Relaxed structures: Pmmn Cu3Ge(001) on Pnma NiSi(011)

3 cells of Cu3Ge(001) on 2 of NiSi(011), with [010] along [100]; the film is strained by +4.0% and −2.1% in the plane and −0.7% along its normal. The learned potential PET-MAD placed the film on the substrate, for up to three pairs of terminations. DFT then relaxed up to 6 Å on each side of the interface, with the rest of the substrate held and the rest of the film rigid, and the same atoms of each slab alone.

The interface (54 Cu, 18 Ge, 40 Ni and 40 Si atoms), relaxed in r2SCAN+rVV10:
152
Lattice="5.109 0 0 0 12.9721 0 0 0 40.32" pbc="T T F"
Si 0.875 1.439 7.046
Si 1.681 4.678 7.037
Si 0.875 7.925 7.046
Si 1.681 11.164 7.037
Ni 2.554 0.145 7.769
Ni 5.108 3.39 7.768
Ni 2.554 6.631 7.769
Ni 5.108 9.876 7.768
Ni 2.486 2.756 8.015
Ni 0.07 5.998 8.008
Ni 2.486 9.242 8.015
Ni 0.07 12.484 8.008
Si 4.177 1.446 8.691
Si 3.487 4.692 8.688
Si 4.177 7.932 8.691
Si 3.487 11.178 8.688
Si 0.937 2.918 9.753
Si 1.618 6.159 9.752
Si 0.937 9.404 9.753
Si 1.618 12.645 9.752
Ni 2.607 1.607 10.486
Ni 5.057 4.851 10.486
Ni 2.607 8.094 10.486
Ni 5.057 11.337 10.486
Ni 0.027 1.036 10.813
Ni 2.529 4.28 10.816
Ni 0.027 7.522 10.813
Ni 2.529 10.766 10.816
Si 4.188 2.966 11.598
Si 3.477 6.21 11.596
Si 4.188 9.451 11.598
Si 3.477 12.696 11.596
Si 1.64 1.331 12.539
Si 0.914 4.574 12.539
Si 1.64 7.817 12.539
Si 0.914 11.06 12.539
Ni 5.068 0.033 13.315
Ni 2.595 3.276 13.315
Ni 5.068 6.519 13.315
Ni 2.595 9.762 13.315
Ni 0.041 2.69 13.665
Ni 2.513 5.933 13.665
Ni 0.041 9.176 13.665
Ni 2.513 12.419 13.665
Si 3.469 1.392 14.442
Si 4.195 4.635 14.442
Si 3.469 7.878 14.442
Si 4.195 11.121 14.442
Si 1.629 2.967 15.437
Si 0.939 6.249 15.36
Si 1.642 9.56 15.385
Si 0.906 12.735 15.447
Ni 5.072 8.235 16.094
Ni 2.577 4.913 16.176
Ni 5.07 1.675 16.279
Ni 2.587 11.433 16.271
Ni 2.483 7.673 16.423
Ni 2.51 1.096 16.542
Ni 0.027 4.338 16.523
Ni 0.04 10.863 16.551
Si 4.189 6.338 17.019
Si 3.501 9.542 17.336
Si 3.506 2.994 17.407
Si 4.145 12.772 17.418
Si 1.665 4.461 18.238
Si 0.885 7.875 18.168
Si 0.939 1.383 18.442
Si 1.626 11.066 18.42
Ni 2.562 6.493 18.571
Ni 0.044 5.815 18.919
Ni 5.032 3.345 19.209
Ni 5.047 9.686 19.152
Ni 2.582 0.039 19.317
Ni 2.505 9.039 19.352
Ni 5.106 12.384 19.446
Ni 2.509 2.799 19.527
Si 4.172 7.547 19.795
Si 3.327 5.068 20.057
Si 4.213 1.489 20.246
Si 3.45 10.922 20.228
Ge 1.306 3.842 21.518
Ge 1.228 8.442 21.507
Cu 3.948 3.652 21.634
Ge 1.297 12.633 21.552
Cu 5.013 6.179 21.712
Cu 3.718 8.607 21.671
Cu 3.849 12.659 21.696
Cu 2.518 1.747 22.207
Cu 2.46 6.058 22.174
Cu 0.022 10.558 22.24
Cu 2.522 10.603 22.426
Cu 0.034 1.701 22.462
Cu 0.037 4.044 23.743
Cu 5.073 8.314 23.745
Cu 2.59 3.954 23.782
Cu 2.508 8.28 23.779
Cu 5.107 12.573 23.88
Cu 2.551 12.713 23.854
Cu 1.243 6.157 24.436
Ge 3.818 6.153 24.391
Ge 3.806 10.46 24.547
Ge 3.857 1.845 24.557
Cu 1.31 1.859 24.569
Cu 1.249 10.448 24.557
Ge 1.272 4.027 26.032
Cu 3.833 4.025 26.04
Ge 1.269 8.288 26.029
Cu 3.824 8.285 26.034
Ge 1.268 12.639 26.074
Cu 3.821 12.639 26.091
Cu 2.545 1.829 26.793
Cu 5.106 1.833 26.794
Cu 2.545 6.154 26.793
Cu 5.106 6.157 26.794
Cu 2.545 10.477 26.793
Cu 5.106 10.481 26.794
Cu 2.552 3.993 28.255
Cu 5.099 3.994 28.257
Cu 2.552 8.317 28.255
Cu 5.099 8.318 28.257
Cu 2.552 12.641 28.255
Cu 5.099 12.642 28.257
Ge 3.827 1.832 28.94
Ge 3.827 6.156 28.94
Ge 3.827 10.48 28.94
Cu 1.271 1.832 29.001
Cu 1.271 6.156 29.001
Cu 1.271 10.48 29.001
Ge 1.272 3.992 30.5
Cu 3.828 3.989 30.48
Ge 1.272 8.316 30.5
Cu 3.828 8.313 30.48
Ge 1.272 12.64 30.5
Cu 3.828 12.637 30.48
Cu 2.567 1.827 31.177
Cu 5.085 1.831 31.176
Cu 2.567 6.151 31.177
Cu 5.085 6.155 31.176
Cu 2.567 10.475 31.177
Cu 5.085 10.479 31.176
Cu 2.565 3.991 32.71
Cu 5.092 3.994 32.713
Cu 2.565 8.315 32.71
Cu 5.092 8.318 32.713
Cu 2.565 12.639 32.71
Cu 5.092 12.642 32.713
Cu 1.274 1.829 33.304
Cu 1.274 6.153 33.304
Cu 1.274 10.477 33.304
Ge 3.826 1.834 33.401
Ge 3.826 6.158 33.401
Ge 3.826 10.482 33.401

The strained slab of Pmmn Cu3Ge(001) alone (54 Cu and 18 Ge atoms), relaxed in r2SCAN+rVV10:
72
Lattice="5.109 0 0 0 12.9721 0 0 0 25.6" pbc="T T F"
Ge 1.267 3.976 6.901
Ge 1.267 8.3 6.901
Ge 1.266 12.624 6.901
Cu 3.821 3.975 6.99
Cu 3.821 8.299 6.99
Cu 3.821 12.623 6.99
Cu 0.009 1.814 7.583
Cu 2.521 1.813 7.583
Cu 0.011 6.137 7.583
Cu 2.522 6.137 7.583
Cu 0.011 10.462 7.584
Cu 2.522 10.461 7.583
Cu 0.003 3.976 9.119
Cu 2.53 3.976 9.119
Cu 0.003 8.3 9.119
Cu 2.53 8.3 9.119
Cu 0.003 12.624 9.119
Cu 2.53 12.623 9.119
Cu 1.266 1.814 9.828
Ge 3.82 1.813 9.768
Cu 1.266 6.138 9.828
Ge 3.821 6.137 9.768
Cu 1.266 10.462 9.829
Ge 3.821 10.461 9.768
Cu 3.821 3.974 11.322
Cu 3.821 8.298 11.322
Cu 3.821 12.622 11.322
Ge 1.266 3.975 11.381
Ge 1.266 8.299 11.381
Ge 1.266 12.623 11.381
Cu 2.54 1.811 12.068
Cu 5.101 1.814 12.068
Cu 2.54 6.135 12.068
Cu 5.101 6.138 12.068
Cu 2.54 10.459 12.068
Cu 5.101 10.462 12.068
Cu 2.547 3.974 13.53
Cu 5.094 3.975 13.532
Cu 2.547 8.298 13.53
Cu 5.094 8.299 13.532
Cu 2.547 12.622 13.53
Cu 5.094 12.623 13.532
Ge 3.822 1.813 14.215
Ge 3.822 6.137 14.215
Ge 3.822 10.461 14.215
Cu 1.266 1.813 14.276
Cu 1.266 6.137 14.276
Cu 1.266 10.461 14.276
Ge 1.267 3.973 15.775
Cu 3.823 3.97 15.755
Ge 1.267 8.297 15.775
Cu 3.823 8.294 15.755
Ge 1.267 12.621 15.775
Cu 3.823 12.618 15.755
Cu 2.562 1.808 16.451
Cu 5.08 1.812 16.451
Cu 2.562 6.132 16.451
Cu 5.08 6.136 16.451
Cu 2.562 10.456 16.451
Cu 5.08 10.46 16.451
Cu 2.56 3.971 17.985
Cu 5.087 3.975 17.988
Cu 2.56 8.296 17.985
Cu 5.087 8.299 17.988
Cu 2.56 12.62 17.985
Cu 5.087 12.623 17.988
Cu 1.269 1.81 18.579
Cu 1.269 6.134 18.579
Cu 1.269 10.458 18.579
Ge 3.821 1.815 18.675
Ge 3.821 6.139 18.675
Ge 3.821 10.463 18.675

The interface (54 Cu, 18 Ge, 40 Ni and 40 Si atoms), relaxed in r2SCAN+rVV10:
152
Lattice="5.109 0 0 0 12.9721 0 0 0 40.32" pbc="T T F"
Si 0.875 1.439 7.061
Si 1.681 4.678 7.052
Si 0.875 7.925 7.061
Si 1.681 11.164 7.052
Ni 2.554 0.145 7.784
Ni 5.108 3.39 7.783
Ni 2.554 6.631 7.784
Ni 5.108 9.876 7.783
Ni 2.486 2.756 8.03
Ni 0.07 5.998 8.023
Ni 2.486 9.242 8.03
Ni 0.07 12.484 8.023
Si 4.177 1.446 8.706
Si 3.487 4.692 8.703
Si 4.177 7.932 8.706
Si 3.487 11.178 8.703
Si 0.937 2.918 9.768
Si 1.618 6.159 9.767
Si 0.937 9.404 9.768
Si 1.618 12.645 9.767
Ni 2.607 1.607 10.501
Ni 5.057 4.851 10.502
Ni 2.607 8.094 10.501
Ni 5.057 11.337 10.502
Ni 0.027 1.036 10.828
Ni 2.529 4.28 10.832
Ni 0.027 7.522 10.828
Ni 2.529 10.766 10.832
Si 4.188 2.966 11.613
Si 3.477 6.21 11.611
Si 4.188 9.451 11.613
Si 3.477 12.696 11.611
Si 1.64 1.331 12.554
Si 0.914 4.574 12.554
Si 1.64 7.817 12.554
Si 0.914 11.06 12.554
Ni 5.068 0.033 13.33
Ni 2.595 3.276 13.33
Ni 5.068 6.519 13.33
Ni 2.595 9.762 13.33
Ni 0.041 2.69 13.681
Ni 2.513 5.933 13.681
Ni 0.041 9.176 13.681
Ni 2.513 12.419 13.681
Si 3.469 1.392 14.457
Si 4.195 4.635 14.457
Si 3.469 7.878 14.457
Si 4.195 11.121 14.457
Si 1.643 2.996 15.426
Si 0.928 6.24 15.414
Si 1.637 9.5 15.419
Si 0.913 12.735 15.424
Ni 5.074 1.697 16.215
Ni 2.591 4.928 16.215
Ni 5.078 8.179 16.185
Ni 2.588 11.422 16.204
Ni 2.503 1.113 16.521
Ni 0.043 4.345 16.515
Ni 2.514 7.612 16.495
Ni 0.048 10.851 16.526
Si 3.487 3.026 17.331
Si 4.2 6.291 17.253
Si 3.498 9.537 17.301
Si 4.163 12.781 17.29
Si 0.933 1.348 18.344
Si 1.634 4.571 18.32
Si 0.914 7.857 18.295
Si 1.651 11.072 18.343
Ni 2.631 6.538 18.898
Ni 2.62 0.052 19.043
Ni 5.053 3.282 19.041
Ni 5.036 9.77 19.058
Ni 0.027 12.371 19.241
Ni 0.059 5.911 19.266
Ni 2.504 9.16 19.283
Ni 2.537 2.684 19.362
Si 3.479 4.691 19.996
Si 4.172 7.842 19.997
Si 4.244 1.351 20.108
Si 3.451 11.113 20.147
Cu 0.283 4.222 21.483
Cu 2.753 12.953 21.615
Cu 0.359 8.725 21.696
Cu 0.241 12.905 21.726
Cu 2.846 8.625 21.782
Cu 2.752 4.174 22.017
Cu 4.173 6.393 21.961
Ge 1.496 2.103 22.389
Cu 4.117 2.072 22.403
Ge 1.565 6.423 22.351
Ge 1.514 10.799 22.439
Cu 4.072 10.818 22.43
Cu 1.533 12.959 23.93
Cu 1.448 4.314 24.012
Ge 4.1 4.305 24.02
Cu 1.534 8.614 23.952
Ge 4.094 8.632 23.975
Ge 4.076 12.943 23.999
Cu 0.229 6.48 24.616
Cu 2.804 6.455 24.646
Cu 0.244 2.126 24.705
Cu 2.799 2.164 24.668
Cu 0.229 10.789 24.722
Cu 2.785 10.789 24.689
Cu 0.231 4.312 26.187
Cu 2.783 4.305 26.181
Cu 0.25 8.608 26.158
Cu 2.798 8.623 26.157
Cu 0.248 12.95 26.169
Cu 2.791 12.958 26.158
Ge 1.512 2.14 26.891
Cu 4.067 2.137 26.92
Ge 1.512 6.465 26.891
Cu 4.067 6.461 26.92
Ge 1.512 10.789 26.891
Cu 4.067 10.785 26.92
Cu 1.512 4.3 28.401
Ge 4.066 4.3 28.432
Cu 1.512 8.624 28.401
Ge 4.066 8.624 28.432
Cu 1.512 12.948 28.401
Ge 4.066 12.948 28.432
Cu 0.24 2.136 29.098
Cu 2.784 2.139 29.097
Cu 0.24 6.46 29.098
Cu 2.784 6.463 29.097
Cu 0.24 10.784 29.098
Cu 2.784 10.787 29.097
Cu 0.223 4.297 30.652
Cu 2.801 4.299 30.652
Cu 0.223 8.621 30.652
Cu 2.801 8.623 30.652
Cu 0.223 12.945 30.652
Cu 2.801 12.947 30.652
Cu 4.067 2.135 31.232
Cu 4.067 6.459 31.232
Cu 4.067 10.783 31.232
Ge 1.512 2.138 31.256
Ge 1.512 6.462 31.256
Ge 1.512 10.786 31.256
Cu 1.511 4.299 32.912
Cu 1.511 8.623 32.912
Cu 1.511 12.947 32.912
Ge 4.066 4.299 33.059
Ge 4.066 8.623 33.059
Ge 4.066 12.947 33.059
Cu 0.229 2.137 33.386
Cu 2.796 2.137 33.383
Cu 0.229 6.461 33.386
Cu 2.796 6.461 33.383
Cu 0.229 10.786 33.386
Cu 2.796 10.785 33.383

The strained slab of Pmmn Cu3Ge(001) alone (54 Cu and 18 Ge atoms), relaxed in r2SCAN+rVV10:
72
Lattice="5.109 0 0 0 12.9721 0 0 0 25.6" pbc="T T F"
Cu 0.249 0.043 7.063
Cu 2.796 0.043 7.063
Cu 0.249 4.367 7.064
Cu 2.796 4.367 7.063
Cu 0.249 8.691 7.063
Cu 2.796 8.691 7.063
Ge 1.522 2.195 7.353
Ge 1.522 6.519 7.353
Ge 1.522 10.843 7.353
Cu 4.077 2.198 7.51
Cu 4.077 6.522 7.51
Cu 4.077 10.846 7.51
Cu 1.523 4.274 9.222
Ge 4.077 4.295 9.173
Cu 1.523 8.598 9.222
Ge 4.077 8.619 9.173
Cu 1.523 12.922 9.222
Ge 4.077 12.943 9.173
Cu 0.26 2.118 9.796
Cu 2.784 2.118 9.797
Cu 0.261 6.442 9.796
Cu 2.784 6.442 9.797
Cu 0.261 10.766 9.796
Cu 2.784 10.767 9.797
Cu 0.241 4.287 11.352
Cu 2.804 4.287 11.352
Cu 0.241 8.61 11.352
Cu 2.804 8.612 11.352
Cu 0.241 12.934 11.351
Cu 2.805 12.935 11.352
Ge 1.522 2.129 12.032
Ge 1.522 6.453 12.032
Ge 1.522 10.777 12.032
Cu 4.077 2.125 12.062
Cu 4.077 6.449 12.062
Cu 4.077 10.773 12.062
Cu 1.523 4.288 13.543
Cu 1.523 8.612 13.543
Cu 1.523 12.936 13.543
Ge 4.077 4.288 13.574
Ge 4.077 8.612 13.574
Ge 4.077 12.936 13.574
Cu 0.25 2.124 14.239
Cu 2.795 2.127 14.238
Cu 0.25 6.448 14.239
Cu 2.795 6.451 14.238
Cu 0.25 10.772 14.239
Cu 2.795 10.775 14.238
Cu 0.233 4.285 15.793
Cu 2.811 4.287 15.794
Cu 0.233 8.61 15.793
Cu 2.811 8.611 15.794
Cu 0.233 12.934 15.793
Cu 2.811 12.935 15.794
Ge 1.522 2.126 16.398
Cu 4.078 2.123 16.373
Cu 4.078 6.447 16.373
Ge 1.522 6.45 16.398
Ge 1.522 10.774 16.398
Cu 4.078 10.771 16.373
Cu 1.522 4.288 18.053
Cu 1.522 8.612 18.053
Cu 1.522 12.936 18.053
Ge 4.077 4.287 18.201
Ge 4.077 8.611 18.201
Ge 4.077 12.935 18.201
Cu 0.239 2.126 18.527
Cu 2.807 2.125 18.524
Cu 0.239 6.45 18.527
Cu 2.807 6.449 18.524
Cu 0.239 10.774 18.527
Cu 2.807 10.773 18.524
